Relaxed structures from a DFT study of P substituting for Cu at the metastable form of the Σ5 (310)[001] symmetric tilt grain boundary in θ-CuAl2

They can include metastable forms and reference structures, such as a clean host or a free molecule. Learned potentials proposed many of the starting structures, and made any amorphous part.

A periodic cell (112 Al, 55 Cu and 1 P atoms), relaxed in r2SCAN with the first 24 atoms held:
168
Lattice="9.5995 0 0 -2.3999 9.4891 0 0 0 26.8257" pbc="T T T"
Al 3.6 2.923 0.104
Al 8.4 2.923 0.104
Al -1.199 8.609 0.603
Al 3.6 8.609 0.603
Al 1.2 2.203 1.254
Al 6 2.203 1.254
Cu 0.021 4.552 1.333
Cu 2.38 4.552 1.333
Cu 4.82 4.552 1.333
Cu 7.179 4.552 1.333
Al 3.6 0.436 1.421
Al 8.4 0.436 1.421
Al 1.2 6.786 1.358
Al 6 6.786 1.358
Al 1.2 6.831 25.486
Al 6 6.831 25.486
Al 1.2 3.562 25.773
Al 6 3.562 25.773
Cu 0.025 1.041 26.032
Cu 2.376 1.041 26.032
Cu 4.824 1.041 26.032
Cu 7.175 1.041 26.032
Al -1.199 5.928 26.422
Al 3.6 5.928 26.422
Al 3.591 2.865 2.869
Al 8.386 2.865 2.874
Al -1.197 6.107 2.878
Al 3.598 6.111 2.874
Cu -0.002 8.329 2.967
Cu 2.397 8.326 2.976
Cu 4.795 8.332 2.974
Cu 7.196 8.32 2.973
Al 1.187 0.985 3.525
Al 5.988 0.993 3.526
Al 1.192 4.282 3.544
Al 5.991 4.284 3.548
Al 1.191 6.738 4.615
Al 5.982 6.743 4.622
Al 3.588 0.347 4.713
Al 8.391 0.348 4.711
Cu 2.386 2.614 5.046
Cu 4.78 2.62 5.049
Cu -0.021 2.615 5.051
Cu 7.182 2.615 5.06
Al -1.224 4.868 5.279
Al 3.589 4.873 5.284
Al -1.211 8.056 5.263
Al 3.592 8.079 5.276
Al 1.169 0.959 6.541
Al 5.972 0.981 6.577
Al 1.175 4.224 6.612
Al 5.975 4.208 6.653
Cu -0.029 6.436 6.862
Cu 2.377 6.459 6.862
Cu 4.78 6.469 6.874
Cu 7.174 6.453 6.886
Al 1.179 8.679 7.137
Al 5.967 8.706 7.145
Al 3.573 2.39 7.258
Al 8.367 2.377 7.27
Al 3.574 4.832 8.419
Al -1.216 8.036 8.439
Al 8.346 4.804 8.453
Al 3.57 8.046 8.452
Cu 2.373 0.748 8.749
Cu -0.038 0.737 8.78
Cu 4.757 0.759 8.802
Cu 7.151 0.793 8.854
Al 1.155 2.99 8.972
Al 5.929 3.03 9.066
Al 1.157 6.118 9.08
Al 5.954 6.239 9.115
Al 1.162 8.52 10.293
Al 3.542 2.276 10.403
Al 8.384 2.334 10.354
Al 5.951 8.677 10.387
Cu 2.351 4.499 10.641
Cu -0.054 4.501 10.709
Cu 4.739 4.612 10.659
Cu 7.161 4.555 10.724
Al -1.143 6.83 10.782
Al 3.431 6.862 10.83
Al 1.24 0.285 10.944
Al 5.868 0.296 11.001
Al 1.159 2.65 11.947
Al 5.899 6.371 11.971
Al 1.163 5.879 12.363
P 4.636 1.703 12.586
Cu 0.107 8.302 12.61
Cu 7.175 8.467 12.637
Al 5.967 3.679 12.654
Cu 4.759 8.53 12.662
Al 3.326 3.83 12.84
Al 8.522 3.46 13.005
Al -1.286 6.461 13.427
Al 3.453 6.739 13.519
Al 8.374 0.848 14.057
Al 3.602 0.432 14.309
Cu 4.739 4.892 14.641
Al 5.951 7.166 14.601
Al 1.166 2.669 14.7
Cu 7.13 4.816 14.695
Al 1.074 7.199 14.713
Cu -0.044 4.886 14.76
Cu 2.321 4.964 14.752
Al -1.279 8.968 14.839
Al 3.694 8.968 15.003
Al 5.958 2.727 15.16
Al 3.515 3.374 16.318
Al 3.576 6.534 16.297
Al -1.249 6.566 16.264
Cu -0.023 1.129 16.398
Cu 2.356 1.152 16.384
Al 8.413 3.359 16.366
Cu 4.763 1.096 16.484
Cu 7.197 1.127 16.489
Al 5.949 5.163 16.937
Al 5.961 8.435 16.886
Al 1.147 5.178 16.981
Al 1.146 8.465 16.978
Al 1.178 2.722 18.069
Al 5.979 2.732 18.101
Al -1.253 9.12 18.135
Al 3.576 9.087 18.168
Cu 7.164 6.839 18.444
Cu 2.366 6.841 18.481
Cu 4.77 6.833 18.473
Cu -0.045 6.856 18.487
Al 3.563 1.421 18.727
Al 8.389 1.422 18.734
Al 3.564 4.6 18.72
Al 8.374 4.61 18.734
Al 1.177 8.509 19.974
Al 5.979 8.503 19.965
Al 1.17 5.272 20.083
Al 5.972 5.281 20.09
Cu -0.016 3.048 20.333
Cu 4.781 3.049 20.329
Cu 2.381 3.05 20.333
Cu 7.182 3.055 20.337
Al 1.185 0.816 20.551
Al 5.989 0.817 20.56
Al -1.23 7.106 20.694
Al 3.584 7.104 20.697
Al 3.585 1.473 21.902
Al 8.389 1.474 21.901
Al 3.595 4.699 21.91
Al 8.39 4.703 21.909
Cu -0.017 8.758 22.19
Cu 2.396 8.759 22.191
Cu 4.784 8.757 22.19
Cu 7.196 8.761 22.188
Al 1.194 6.515 22.465
Al 5.991 6.515 22.464
Al 1.19 3.364 22.58
Al 5.991 3.367 22.581
Al 1.198 0.933 23.761
Al 5.997 0.933 23.761
Al -1.204 7.283 23.881
Al 3.6 7.282 23.886
Al 3.605 2.702 24.245
Al 8.403 2.7 24.246
Cu -0.008 5.018 24.176
Cu 2.405 5.017 24.169
Cu 4.791 5.02 24.178
Cu 7.207 5.019 24.17
Al 1.196 9.149 24.347
Al 5.994 9.146 24.346

A periodic cell (112 Al and 56 Cu atoms), relaxed in r2SCAN with the first 24 atoms held:
168
Lattice="9.5995 0 0 -2.3999 9.4891 0 0 0 26.8257" pbc="T T T"
Al 3.6 2.923 0.104
Al 8.4 2.923 0.104
Al -1.199 8.609 0.603
Al 3.6 8.609 0.603
Al 1.2 2.203 1.254
Al 6 2.203 1.254
Cu 0.021 4.552 1.333
Cu 2.38 4.552 1.333
Cu 4.82 4.552 1.333
Cu 7.179 4.552 1.333
Al 3.6 0.436 1.421
Al 8.4 0.436 1.421
Al 1.2 6.786 1.358
Al 6 6.786 1.358
Al 1.2 6.831 25.486
Al 6 6.831 25.486
Al 1.2 3.562 25.773
Al 6 3.562 25.773
Cu 0.025 1.041 26.032
Cu 2.376 1.041 26.032
Cu 4.824 1.041 26.032
Cu 7.175 1.041 26.032
Al -1.199 5.928 26.422
Al 3.6 5.928 26.422
Al 3.6 2.863 2.868
Al 8.405 2.861 2.869
Al -1.196 6.091 2.891
Al 3.602 6.091 2.89
Cu 0.01 8.309 2.975
Cu 2.409 8.307 2.972
Cu 4.809 8.307 2.967
Cu 7.211 8.309 2.973
Al 1.215 0.968 3.516
Al 6.013 0.964 3.516
Al 6.009 4.266 3.546
Al 1.207 4.265 3.55
Al 1.211 6.714 4.645
Al 6.019 6.715 4.632
Al 3.612 0.322 4.707
Al 8.414 0.322 4.697
Cu 4.809 2.591 5.038
Cu 7.216 2.593 5.043
Cu 0.013 2.584 5.05
Cu 2.413 2.591 5.053
Al -1.178 4.837 5.298
Al 3.611 4.835 5.297
Al -1.183 8.013 5.282
Al 3.619 8.004 5.269
Al 1.227 0.92 6.542
Al 6.02 0.92 6.503
Al 1.207 4.163 6.665
Al 6.011 4.159 6.651
Cu 0.018 6.392 6.913
Cu 2.413 6.395 6.917
Cu 4.819 6.387 6.888
Cu 7.218 6.387 6.913
Al 1.216 8.625 7.116
Al 6.039 8.616 7.106
Al 3.618 2.347 7.262
Al 8.424 2.35 7.257
Al -1.18 4.752 8.492
Al 3.602 4.758 8.494
Al -1.168 7.967 8.495
Al 3.626 7.967 8.46
Cu 4.822 0.681 8.71
Cu 7.247 0.688 8.691
Cu 0.026 0.688 8.758
Cu 2.436 0.683 8.765
Al 5.999 2.924 9.03
Al 1.237 2.927 9.062
Al 1.216 6.122 9.194
Al 6.005 6.093 9.154
Al 6.068 8.505 10.34
Al 8.437 2.187 10.423
Al 1.263 8.589 10.441
Al 3.621 2.122 10.479
Cu 4.808 4.412 10.73
Cu 0.006 4.45 10.749
Cu 7.22 4.462 10.723
Al 6.135 0.251 10.779
Cu 2.425 4.413 10.772
Al 3.657 6.729 10.828
Al 1.238 0.332 10.946
Al -1.172 6.794 10.863
Al 6.11 2.644 12.019
Al 1.179 2.654 12.104
Al 1.172 5.951 12.342
Al 5.966 5.847 12.39
Cu 4.577 0.786 12.48
Cu 4.773 8.477 12.589
Cu 7.175 8.485 12.632
Cu 0.168 8.504 12.702
Al 3.623 3.451 12.991
Al 8.403 3.611 12.984
Al -1.224 6.612 13.528
Al 3.463 6.708 13.476
Al 8.327 0.91 14.015
Al 3.315 0.845 14.413
Al 5.914 7.299 14.626
Cu 2.316 4.945 14.679
Cu 7.106 4.94 14.718
Cu 4.735 4.96 14.662
Al 1.124 7.267 14.719
Al 3.454 9.172 14.706
Al 1.088 2.707 14.808
Al 5.898 2.69 14.761
Cu -0.057 4.934 14.771
Al -1.357 9.014 14.927
Al 3.542 6.649 16.245
Al 3.522 3.42 16.281
Al 8.283 3.409 16.323
Al -1.27 6.611 16.295
Cu -0.125 1.198 16.431
Cu 7.086 1.17 16.376
Cu 2.259 1.219 16.543
Cu 4.703 1.206 16.493
Al 1.146 5.243 16.946
Al 5.915 5.226 16.929
Al 5.903 8.51 16.908
Al 1.09 8.555 16.975
Al 1.101 2.817 18.088
Al 5.925 2.796 18.073
Al -1.321 9.159 18.177
Al 3.521 9.172 18.15
Cu 2.334 6.909 18.444
Cu -0.074 6.904 18.487
Cu 4.726 6.901 18.456
Cu 7.125 6.891 18.458
Al 8.304 1.477 18.708
Al 3.54 4.657 18.706
Al 8.339 4.657 18.727
Al 3.52 1.48 18.763
Al 1.149 8.556 19.976
Al 5.946 8.557 19.963
Al 1.141 5.331 20.073
Al 5.938 5.327 20.077
Cu -0.053 3.093 20.335
Cu 2.347 3.117 20.332
Cu 4.748 3.102 20.332
Cu 7.147 3.099 20.327
Al 1.162 0.871 20.573
Al 5.961 0.862 20.56
Al -1.256 7.143 20.695
Al 3.553 7.149 20.679
Al 3.561 1.51 21.896
Al 8.353 1.509 21.898
Al 3.578 4.744 21.911
Al 8.373 4.733 21.912
Cu -0.035 8.786 22.192
Cu 2.379 8.793 22.188
Cu 4.766 8.783 22.185
Cu 7.176 8.796 22.187
Al 1.181 6.544 22.468
Al 5.983 6.542 22.466
Al 1.174 3.388 22.582
Al 5.971 3.385 22.58
Al 1.189 0.954 23.763
Al 5.989 0.951 23.762
Al -1.214 7.3 23.877
Al 3.587 7.3 23.877
Al 3.596 2.714 24.247
Al 8.397 2.713 24.246
Cu -0.016 5.033 24.179
Cu 2.399 5.03 24.167
Cu 4.784 5.035 24.178
Cu 7.198 5.029 24.168
Al 1.186 9.152 24.346
Al 5.985 9.152 24.345

A slab (112 Al, 55 Cu and 1 P atoms), relaxed in r2SCAN with the first 24 atoms held:
168
Lattice="9.5995 0 0 -2.3999 9.4891 0 0 0 39.15" pbc="T T F"
Al 1.202 6.825 18.48
Al 6.001 6.825 18.48
Al 1.202 3.579 18.765
Al 6.001 3.579 18.765
Cu 0.028 1.049 19.015
Cu 2.376 1.049 19.015
Cu 4.827 1.049 19.015
Cu 7.175 1.049 19.015
Al -1.198 5.928 19.406
Al 3.602 5.928 19.406
Al 3.602 2.924 19.927
Al 8.401 2.924 19.927
Al -1.198 8.62 20.423
Al 3.602 8.62 20.423
Al 1.202 2.212 21.069
Al 6.001 2.212 21.069
Al 3.602 0.432 21.234
Al 8.401 0.432 21.234
Cu 0.023 4.559 21.152
Cu 2.381 4.559 21.152
Cu 4.822 4.559 21.152
Cu 7.181 4.559 21.152
Al 1.202 6.794 21.172
Al 6.001 6.794 21.172
Al -1.209 6.892 6.514
Al 3.591 6.89 6.512
Al 1.191 7.226 7.511
Al 5.989 7.226 7.51
Cu -0.009 5.01 7.655
Cu 2.391 5.01 7.651
Cu 4.791 5.01 7.654
Cu 7.191 5.011 7.652
Al 1.191 2.907 8.123
Al 5.991 2.906 8.121
Al -1.198 8.994 8.102
Al 3.602 8.993 8.101
Al 3.592 3.428 9.23
Al 8.391 3.429 9.232
Al -1.208 6.535 9.286
Al 3.592 6.534 9.286
Cu -0.003 1.211 9.486
Cu 2.392 1.213 9.486
Cu 4.797 1.21 9.484
Cu 7.192 1.213 9.485
Al 1.194 8.518 9.841
Al 5.994 8.517 9.84
Al 1.194 5.28 9.907
Al 5.994 5.279 9.906
Al 1.193 2.843 11.064
Al 5.993 2.842 11.063
Al -1.207 9.16 11.144
Al 3.592 9.159 11.143
Cu -0.006 6.915 11.446
Cu 2.395 6.914 11.449
Cu 4.794 6.915 11.446
Cu 7.194 6.914 11.449
Al 3.596 4.647 11.647
Al 8.396 4.648 11.648
Al 3.596 1.505 11.716
Al 8.395 1.504 11.716
Al 1.195 8.57 12.939
Al 5.995 8.57 12.94
Al 1.191 5.339 13.037
Al 5.991 5.339 13.038
Cu -0.004 3.11 13.313
Cu 2.39 3.111 13.309
Cu 4.796 3.109 13.312
Cu 7.19 3.111 13.309
Al 1.196 0.869 13.553
Al 5.995 0.869 13.55
Al -1.201 7.138 13.666
Al 3.599 7.138 13.666
Al 3.59 1.516 14.885
Al 8.39 1.516 14.884
Al 3.596 4.731 14.898
Al 8.396 4.732 14.898
Cu -0.008 8.787 15.169
Cu 2.404 8.787 15.166
Cu 4.791 8.787 15.168
Cu 7.203 8.786 15.168
Al 1.2 6.545 15.45
Al 5.999 6.545 15.45
Al 1.2 3.38 15.561
Al 6 3.379 15.561
Al 1.202 0.955 16.744
Al 6 0.954 16.745
Al -1.201 7.304 16.876
Al 3.599 7.305 16.876
Cu -0.005 5.03 17.147
Cu 2.408 5.032 17.149
Cu 4.795 5.031 17.146
Cu 7.208 5.03 17.15
Al 3.605 2.717 17.241
Al 8.403 2.715 17.241
Al 1.202 9.153 17.33
Al 6 9.152 17.331
Al 3.601 2.857 22.686
Al 8.398 2.854 22.684
Al -1.195 6.104 22.702
Al 3.605 6.099 22.704
Cu 0.002 8.319 22.797
Cu 2.402 8.318 22.793
Cu 4.801 8.316 22.803
Cu 7.2 8.316 22.799
Al 1.197 0.98 23.335
Al 5.996 0.983 23.333
Al 1.196 4.267 23.365
Al 5.992 4.269 23.366
Al 3.6 0.332 24.542
Al 8.398 0.331 24.548
Al 1.199 6.732 24.456
Al 5.998 6.725 24.462
Cu -0.007 2.598 24.865
Cu 2.398 2.595 24.873
Cu 4.795 2.601 24.871
Cu 7.194 2.596 24.872
Al -1.216 4.852 25.111
Al 3.587 4.854 25.119
Al -1.205 8.046 25.106
Al 3.595 8.05 25.106
Al 1.203 0.945 26.387
Al 6.006 0.941 26.388
Al 1.191 4.176 26.475
Al 5.984 4.178 26.49
Cu -0.012 6.428 26.709
Cu 2.387 6.431 26.706
Cu 4.787 6.435 26.725
Cu 7.189 6.429 26.723
Al 1.196 8.659 26.961
Al 6.006 8.66 26.976
Al 3.603 2.337 27.09
Al 8.407 2.333 27.085
Al 3.578 4.774 28.241
Al 8.375 4.775 28.251
Al -1.192 7.926 28.404
Al 3.594 7.974 28.359
Cu 0.023 0.677 28.626
Cu 2.411 0.686 28.633
Cu 4.821 0.723 28.62
Cu 7.212 0.715 28.625
Al 1.192 2.929 28.84
Al 6.005 2.971 28.885
Al 1.173 6.142 28.955
Al 5.991 6.147 28.967
Al 1.311 8.552 30.115
Al 3.607 2.323 30.157
Al 8.401 2.284 30.169
Al 6.006 8.582 30.179
Cu -0.019 4.467 30.44
Cu 2.36 4.527 30.472
Cu 4.766 4.527 30.501
Cu 7.189 4.504 30.53
Al 3.552 6.712 30.758
Al 1.294 0.261 30.908
Al 6.037 0.638 30.915
Al -1.105 6.673 30.866
Al 1.194 2.728 31.913
Al 5.977 6.145 31.97
Al 5.891 2.982 32.163
P 2.505 8.422 32.322
Cu 0.219 8.106 32.391
Cu 7.258 8.205 32.397
Cu 4.809 8.321 32.371
Al 1.053 5.563 32.5
Al 8.594 0.952 32.568
Al 3.469 1.138 32.559
Al 8.432 3.709 32.653
Al 3.45 4.026 32.709

A slab (112 Al, 55 Cu and 1 P atoms), relaxed in r2SCAN with the first 24 atoms held:
168
Lattice="9.5995 0 0 -2.3999 9.4891 0 0 0 39.15" pbc="T T F"
Al 1.202 6.825 18.48
Al 6.001 6.825 18.48
Al 1.202 3.579 18.765
Al 6.001 3.579 18.765
Cu 0.028 1.049 19.015
Cu 2.376 1.049 19.015
Cu 4.827 1.049 19.015
Cu 7.175 1.049 19.015
Al -1.198 5.928 19.406
Al 3.602 5.928 19.406
Al 3.602 2.924 19.927
Al 8.401 2.924 19.927
Al -1.198 8.62 20.423
Al 3.602 8.62 20.423
Al 1.202 2.212 21.069
Al 6.001 2.212 21.069
Al 3.602 0.432 21.234
Al 8.401 0.432 21.234
Cu 0.023 4.559 21.152
Cu 2.381 4.559 21.152
Cu 4.822 4.559 21.152
Cu 7.181 4.559 21.152
Al 1.202 6.794 21.172
Al 6.001 6.794 21.172
Al -1.209 6.894 6.514
Al 3.59 6.893 6.511
Al 1.19 7.229 7.511
Al 5.989 7.229 7.51
Cu -0.009 5.013 7.655
Cu 2.391 5.013 7.651
Cu 4.791 5.012 7.654
Cu 7.191 5.013 7.652
Al 1.191 2.91 8.124
Al 5.991 2.909 8.122
Al -1.198 8.997 8.102
Al 3.602 8.995 8.101
Al 3.592 3.431 9.231
Al 8.39 3.431 9.232
Al -1.208 6.538 9.286
Al 3.592 6.536 9.286
Cu -0.003 1.213 9.487
Cu 2.392 1.216 9.485
Cu 4.797 1.212 9.485
Cu 7.192 1.215 9.485
Al 1.194 8.52 9.841
Al 5.994 8.519 9.84
Al 1.194 5.282 9.907
Al 5.994 5.282 9.907
Al 1.192 2.845 11.064
Al 5.992 2.845 11.063
Al -1.207 9.162 11.144
Al 3.592 9.162 11.143
Cu -0.006 6.917 11.446
Cu 2.395 6.916 11.449
Cu 4.794 6.917 11.446
Cu 7.194 6.916 11.449
Al 3.596 4.649 11.648
Al 8.396 4.65 11.648
Al 3.595 1.507 11.716
Al 8.395 1.507 11.716
Al 1.194 8.572 12.939
Al 5.995 8.572 12.939
Al 1.191 5.341 13.037
Al 5.991 5.341 13.038
Cu -0.005 3.111 13.313
Cu 2.39 3.113 13.31
Cu 4.796 3.111 13.312
Cu 7.19 3.113 13.31
Al 1.196 0.87 13.553
Al 5.995 0.87 13.551
Al -1.201 7.139 13.666
Al 3.599 7.139 13.666
Al 3.59 1.517 14.884
Al 8.39 1.517 14.884
Al 3.597 4.732 14.898
Al 8.396 4.732 14.898
Cu -0.009 8.788 15.169
Cu 2.403 8.788 15.166
Cu 4.791 8.789 15.168
Cu 7.203 8.787 15.167
Al 1.2 6.546 15.45
Al 6 6.546 15.45
Al 1.201 3.381 15.561
Al 6 3.38 15.562
Al 1.201 0.956 16.745
Al 6 0.954 16.745
Al -1.202 7.305 16.877
Al 3.599 7.305 16.874
Cu -0.004 5.031 17.147
Cu 2.408 5.032 17.149
Cu 4.795 5.032 17.146
Al 3.606 2.717 17.241
Al 8.405 2.715 17.241
Cu 7.208 5.031 17.151
Al 1.201 9.153 17.33
Al 6.001 9.152 17.331
Al 3.603 2.856 22.686
Al 8.4 2.854 22.686
Al -1.194 6.101 22.705
Al 3.605 6.101 22.701
Cu 0.001 8.319 22.798
Cu 2.402 8.318 22.79
Cu 4.801 8.317 22.802
Cu 7.2 8.314 22.801
Al 1.197 0.98 23.334
Al 5.996 0.983 23.332
Al 1.196 4.265 23.365
Al 5.993 4.266 23.367
Al 3.601 0.333 24.543
Al 8.398 0.33 24.549
Al 1.197 6.732 24.452
Al 5.999 6.723 24.46
Cu -0.005 2.594 24.87
Cu 2.398 2.595 24.87
Cu 4.797 2.595 24.873
Cu 7.197 2.596 24.873
Al 3.593 4.848 25.114
Al -1.209 4.851 25.115
Al -1.205 8.044 25.109
Al 3.595 8.051 25.101
Al 1.204 0.946 26.389
Al 6.003 0.94 26.394
Al 1.193 4.173 26.481
Al 5.987 4.169 26.495
Cu -0.008 6.428 26.715
Cu 2.39 6.429 26.688
Cu 4.793 6.431 26.712
Cu 7.194 6.425 26.725
Al 1.189 8.659 26.961
Al 6.008 8.656 26.978
Al 3.605 2.328 27.089
Al 8.407 2.337 27.092
Al 3.588 4.77 28.222
Al 8.39 4.777 28.265
Al 3.587 7.973 28.334
Al -1.189 7.925 28.419
Cu 0.02 0.684 28.627
Cu 2.407 0.697 28.637
Cu 4.808 0.712 28.637
Cu 7.21 0.708 28.619
Al 1.194 2.933 28.854
Al 5.99 2.953 28.891
Al 1.185 6.146 28.948
Al 5.998 6.134 28.958
Al 1.269 8.549 30.126
Al 8.395 2.294 30.163
Al 5.998 8.569 30.171
Al 3.603 2.259 30.255
Cu 2.377 4.496 30.427
Cu -0.014 4.506 30.492
Cu 4.772 4.501 30.497
Cu 7.187 4.508 30.521
Al 3.584 6.681 30.681
Al 1.239 0.335 30.904
Al 6.016 0.537 30.897
Al -1.106 6.711 30.909
Al 1.126 2.82 31.966
Al 5.979 6.129 31.981
Al 5.842 2.901 32.128
Al 1.249 5.831 32.301
P 2.477 8.181 32.289
Cu 7.224 8.239 32.399
Cu 0.169 8.268 32.426
Cu 4.779 8.291 32.365
Al 8.481 0.955 32.55
Al 8.344 3.692 32.632
Al 3.16 1.235 32.742
Al 3.453 4.061 32.71

A slab (112 Al, 55 Cu and 1 P atoms), relaxed in r2SCAN with the first 24 atoms held:
168
Lattice="9.5995 0 0 -2.3999 9.4891 0 0 0 39.15" pbc="T T F"
Al 1.202 6.825 18.48
Al 6.001 6.825 18.48
Al 1.202 3.579 18.765
Al 6.001 3.579 18.765
Cu 0.028 1.049 19.015
Cu 2.376 1.049 19.015
Cu 4.827 1.049 19.015
Cu 7.175 1.049 19.015
Al -1.198 5.928 19.406
Al 3.602 5.928 19.406
Al 3.602 2.924 19.927
Al 8.401 2.924 19.927
Al -1.198 8.62 20.423
Al 3.602 8.62 20.423
Al 1.202 2.212 21.069
Al 6.001 2.212 21.069
Al 3.602 0.432 21.234
Al 8.401 0.432 21.234
Cu 0.023 4.559 21.152
Cu 2.381 4.559 21.152
Cu 4.822 4.559 21.152
Cu 7.181 4.559 21.152
Al 1.202 6.794 21.172
Al 6.001 6.794 21.172
Al -1.211 6.895 6.511
Al 3.589 6.895 6.511
Al 1.188 7.23 7.508
Al 5.988 7.23 7.509
Cu 2.389 5.014 7.649
Cu 7.189 5.015 7.65
Cu -0.011 5.013 7.652
Cu 4.789 5.014 7.652
Al 1.19 2.911 8.12
Al 5.989 2.911 8.121
Al -1.191 8.995 8.102
Al 3.606 8.995 8.102
Al 3.591 3.433 9.23
Al 8.39 3.433 9.229
Al -1.209 6.537 9.284
Al 3.59 6.537 9.285
Cu -0.003 1.213 9.484
Cu 2.392 1.217 9.485
Cu 4.796 1.213 9.484
Cu 7.191 1.217 9.486
Al 1.193 8.519 9.839
Al 5.993 8.52 9.841
Al 1.193 5.283 9.904
Al 5.992 5.284 9.905
Al 1.192 2.846 11.062
Al 5.991 2.846 11.063
Al -1.208 9.163 11.143
Al 3.59 9.163 11.143
Cu -0.008 6.917 11.445
Cu 2.393 6.916 11.448
Cu 4.792 6.918 11.446
Cu 7.193 6.917 11.448
Al 8.395 4.65 11.645
Al 3.595 4.65 11.648
Al 3.594 1.506 11.716
Al 8.395 1.508 11.715
Al 1.193 8.571 12.939
Al 5.994 8.573 12.938
Al 1.189 5.341 13.036
Al 5.99 5.34 13.034
Cu -0.006 3.111 13.311
Cu 2.389 3.113 13.309
Cu 4.795 3.111 13.311
Cu 7.19 3.113 13.309
Al 1.195 0.87 13.553
Al 5.994 0.871 13.552
Al -1.202 7.138 13.666
Al 3.597 7.138 13.666
Al 3.589 1.517 14.882
Al 8.389 1.517 14.884
Al 3.596 4.73 14.899
Al 8.396 4.731 14.898
Cu -0.01 8.787 15.168
Cu 2.402 8.787 15.165
Cu 4.79 8.787 15.167
Cu 7.202 8.787 15.167
Al 1.198 6.547 15.449
Al 5.998 6.545 15.449
Al 1.201 3.379 15.56
Al 5.999 3.38 15.561
Al 1.199 0.955 16.746
Al 6 0.955 16.744
Al -1.201 7.306 16.88
Al 3.597 7.307 16.877
Cu -0.005 5.03 17.146
Cu 2.408 5.032 17.149
Cu 4.794 5.031 17.148
Cu 7.208 5.031 17.148
Al 3.605 2.716 17.239
Al 8.405 2.714 17.242
Al 1.2 9.152 17.329
Al 6 9.153 17.33
Al 3.603 2.853 22.688
Al 8.402 2.858 22.687
Al -1.195 6.099 22.706
Al 3.606 6.103 22.698
Cu 0.005 8.318 22.808
Cu 2.401 8.317 22.801
Cu 4.8 8.321 22.794
Cu 7.203 8.316 22.796
Al 1.205 0.982 23.331
Al 5.995 0.984 23.336
Al 1.198 4.265 23.366
Al 6.002 4.268 23.367
Al 6.006 6.728 24.449
Al 8.407 0.33 24.533
Al 1.2 6.72 24.459
Al 3.603 0.332 24.56
Cu -0.003 2.596 24.875
Cu 2.4 2.594 24.876
Cu 4.801 2.598 24.87
Cu 7.204 2.596 24.877
Al -1.202 4.857 25.109
Al 3.599 4.85 25.106
Al -1.201 8.042 25.108
Al 3.602 8.059 25.097
Al 1.212 0.945 26.395
Al 5.984 0.953 26.406
Al 1.194 4.183 26.473
Al 5.999 4.177 26.478
Cu -0.008 6.424 26.73
Cu 2.398 6.434 26.696
Cu 4.808 6.442 26.68
Cu 7.203 6.424 26.732
Al 1.185 8.674 27
Al 6.019 8.677 26.96
Al 3.602 2.328 27.091
Al 8.398 2.333 27.096
Al 3.603 4.777 28.207
Al -1.203 4.758 28.294
Al 3.604 8.012 28.264
Al -1.191 7.962 28.401
Cu 0.018 0.71 28.602
Cu 7.192 0.721 28.627
Cu 2.41 0.743 28.678
Cu 4.784 0.725 28.689
Al 5.964 2.945 28.872
Al 1.212 2.955 28.882
Al 1.195 6.064 28.945
Al 6 6.119 28.953
Al 1.185 8.484 30.122
Al 6.019 8.539 30.129
Al 8.403 2.253 30.172
Cu 4.781 4.497 30.416
Al 3.625 2.183 30.535
Cu 7.182 4.435 30.549
Cu 2.434 4.48 30.457
Cu 0.006 4.447 30.581
Al 3.603 6.802 30.617
Al 5.989 0.197 30.828
Al -1.201 6.657 30.807
Al 1.164 0.41 30.853
Al 6.004 6.112 32.009
Al 1.258 6.177 31.978
Al 1.384 3.172 32.314
Cu 0.018 8.213 32.287
Cu 4.775 8.15 32.334
Cu 7.212 8.226 32.381
Al 8.394 0.819 32.513
Al 5.772 3.465 32.502
P 4.806 1.346 32.56
Al 8.384 3.471 32.618
Al 3.576 5.082 32.743
Al 2.52 0.975 33.125
